Relaxed surfaces of Sr3Al2O6 (I4/mmm)

Miller indices refer to the conventional cell with roughly a = 3.7 Å, c = 20.0 Å. A slab's termination, or an adsorbate's site, needn't be the most stable one. Unless it was free, the lattice is the bulk crystal's, which may come from another functional.

A (001) slab (4 Al, 12 O and 6 Sr atoms), relaxed in r2SCAN:
22
Lattice="3.75 0 0 0 3.75 0 0 0 33.2726" pbc="T T F"
O 0 0 7.705
Sr 1.875 1.875 7.916
Al 0 0 9.486
O 1.875 0 9.862
O 0 1.875 9.862
Sr 1.875 1.875 11.594
O 1.875 0 13.324
O 0 1.875 13.324
Al 0 0 13.692
Sr 1.875 1.875 15.278
O 0 0 15.487
O 1.875 1.875 17.786
Sr 0 0 17.995
Al 1.875 1.875 19.58
O 1.875 0 19.948
O 0 1.875 19.948
Sr 0 0 21.679
O 1.875 0 23.411
O 0 1.875 23.411
Al 1.875 1.875 23.787
Sr 0 0 25.357
O 1.875 1.875 25.567
